Relaxed surfaces of MgAl2Si2 (P-3m1)

Miller indices refer to the conventional cell with roughly a = 4.0 Å, c = 6.7 Å. A slab's termination, or an adsorbate's site, needn't be the most stable one. Unless it was free, the lattice is the bulk crystal's, which may come from another functional.

A (0001) slab (8 Al, 4 Mg and 8 Si atoms), relaxed in r2SCAN:
20
Lattice="4.0644 0 0 0 7.0397 0 0 0 27.6574" pbc="T T F"
Mg 0 6.955 7.716
Si 2.032 1.14 8.766
Si 0 4.663 8.799
Al 0 2.364 9.508
Al 2.032 5.798 9.676
Al 2.032 1.119 11.388
Al 0 4.733 11.399
Si 0 2.345 12.097
Si 2.032 5.856 12.277
Mg 0 0.031 13.837
Mg 2.032 3.489 13.82
Si 0 4.703 15.381
Si 2.032 1.175 15.56
Al 0 2.401 16.269
Al 2.032 5.827 16.259
Al 0 4.762 17.981
Al 2.032 1.156 18.149
Si 0 2.38 18.891
Si 2.032 5.897 18.859
Mg 2.032 3.605 19.941

A (0001) slab (4 Al, 2 Mg and 4 Si atoms), relaxed in r2SCAN:
10
Lattice="4.0644 0 0 -2.0322 3.5198 0 0 0 25.8721" pbc="T T F"
Al 2.032 1.173 7.371
Si 0 2.347 7.745
Mg 0 0 9.587
Si 2.032 1.173 11.234
Al 0 2.347 12.041
Al 2.032 1.173 13.831
Si 0 2.347 14.638
Mg 0 0 16.285
Si 2.032 1.173 18.128
Al 0 2.347 18.502

A (10-11) slab (10 Al, 5 Mg and 10 Si atoms), relaxed in r2SCAN:
25
Lattice="4.0644 0 0 2.0322 7.5406 0 0 0 28.6424" pbc="T T F"
Al 2.032 1.571 7.437
Si 4.064 0.286 7.756
Si 2.032 3.87 8.174
Mg 4.064 5.807 8.279
Al 4.064 2.672 9.05
Al 4.064 0.027 10.267
Si 4.064 6.28 10.951
Mg 2.032 4.23 11.1
Si 4.064 2.268 11.506
Al 2.032 1.014 12.173
Al 4.064 5.874 13.394
Si 2.032 4.613 14.024
Mg 4.064 2.612 14.321
Si 2.032 0.611 14.618
Al 2.032 6.889 15.248
Al 2.032 4.209 16.47
Si 4.064 2.955 17.136
Mg 2.032 0.994 17.543
Si 2.032 6.483 17.692
Al 4.064 5.196 18.375
Al 4.064 2.551 19.592
Mg 2.032 6.957 20.363
Si 2.032 1.353 20.469
Si 4.064 4.937 20.887
Al 2.032 3.652 21.206

A (10-12) slab (24 Al, 12 Mg and 24 Si atoms), relaxed in r2SCAN:
60
Lattice="8.1287 0 0 0 9.6968 0 0 0 28.844" pbc="T T F"
Si 1.978 2.042 7.43
Si 6.15 2.042 7.43
Mg 0 0.377 7.486
Al 4.064 3.205 7.565
Al 0 3.471 7.589
Si 4.064 5.153 8.991
Si 0 5.343 9.104
Al 1.994 3.821 9.475
Al 6.135 3.821 9.475
Al 2.051 0.857 9.691
Al 6.078 0.857 9.691
Mg 2.135 7.036 9.742
Mg 5.994 7.036 9.742
Si 0 9.078 9.914
Si 4.064 9.118 9.912
Si 2.028 2.574 11.624
Si 6.1 2.574 11.624
Al 0 1.183 11.817
Al 4.064 1.17 11.847
Mg 0 4.58 11.918
Mg 4.064 4.559 11.892
Al 0 7.949 12.152
Al 4.064 8.037 12.174
Si 2.052 6.568 12.412
Si 6.076 6.568 12.412
Si 0 0.032 14.016
Si 4.064 0.079 14.083
Al 2.047 8.363 14.263
Al 6.082 8.363 14.263
Mg 2.01 2.031 14.422
Mg 6.119 2.031 14.422
Al 2.047 5.395 14.581
Al 6.082 5.395 14.581
Si 0 4.03 14.828
Si 4.064 3.983 14.761
Si 2.052 7.19 16.432
Si 6.076 7.19 16.432
Al 4.064 5.721 16.67
Al 0 5.81 16.692
Mg 0 9.179 16.926
Al 0 2.879 17.027
Al 4.064 2.892 16.997
Mg 4.064 9.2 16.952
Si 2.028 1.487 17.22
Si 6.1 1.487 17.22
Si 4.064 4.641 18.932
Si 0 4.681 18.93
Mg 2.135 6.722 19.102
Mg 5.994 6.722 19.102
Al 2.051 3.205 19.153
Al 6.078 3.205 19.153
Al 1.994 0.24 19.369
Al 6.135 0.24 19.369
Si 0 8.416 19.74
Si 4.064 8.606 19.853
Al 0 0.591 21.255
Al 4.064 0.856 21.279
Si 1.978 2.019 21.414
Si 6.15 2.019 21.414
Mg 0 3.684 21.358

A (20-21) slab (28 Al, 14 Mg and 28 Si atoms), relaxed in r2SCAN:
70
Lattice="8.1287 0 0 2.0322 13.794 0 0 0 26.2316" pbc="T T F"
Al 4.025 9.409 7.503
Al 8.168 9.414 7.495
Mg 2.033 13.4 7.621
Si 4.049 11.811 7.711
Si 8.143 11.814 7.706
Si 2.029 8.133 8.069
Si 6.099 8.311 8.098
Al 2.029 10.752 8.845
Al 6.098 10.947 8.795
Mg 8.109 6.459 9.048
Mg 4.081 6.456 9.053
Al 2.07 2.197 9.194
Al 6.058 2.201 9.162
Si 6.078 4.578 9.45
Si 2.053 4.573 9.479
Si 4.072 0.965 9.77
Si 8.121 1.068 9.8
Mg 4.071 12.797 10.442
Mg 8.121 12.798 10.44
Al 8.127 3.62 10.542
Al 4.067 3.568 10.598
Al 2.029 8.535 10.594
Al 6.099 8.582 10.594
Si 2.029 11.009 11.32
Si 6.099 11.026 11.305
Si 4.068 7.477 11.551
Si 8.125 7.464 11.553
Mg 2.043 5.528 12.245
Mg 6.085 5.529 12.217
Al 4.067 9.95 12.219
Al 8.125 9.943 12.219
Al 4.066 1.225 12.279
Al 8.128 1.199 12.32
Si 8.134 3.654 13.038
Si 2.038 0.079 13.14
Si 4.058 3.675 13.091
Si 6.092 0.099 13.194
Al 6.097 2.554 13.911
Al 2.031 2.528 13.952
Al 4.062 7.598 14.013
Al 8.133 7.604 14.013
Mg 2.044 12.018 14.014
Mg 6.086 12.019 13.987
Si 4.06 10.07 14.68
Si 8.133 10.083 14.678
Si 2.03 6.522 14.927
Si 6.1 6.538 14.912
Al 2.029 0.186 15.633
Al 2.029 8.966 15.637
Al 6.1 9.012 15.638
Al 6.098 0.134 15.69
Mg 8.136 4.75 15.791
Mg 4.057 4.751 15.789
Si 6.105 2.685 16.432
Si 2.024 2.788 16.461
Si 2.051 12.97 16.782
Si 6.076 12.974 16.752
Al 4.026 1.556 17.038
Al 8.168 1.552 17.069
Mg 4.048 11.091 17.178
Mg 8.149 11.088 17.184
Al 2.03 6.601 17.437
Al 6.099 6.795 17.386
Si 2.03 9.236 18.134
Si 6.1 9.414 18.162
Si 4.08 5.737 18.521
Si 8.114 5.734 18.526
Mg 6.096 4.148 18.611
Al 4.104 8.139 18.728
Al 8.09 8.133 18.737
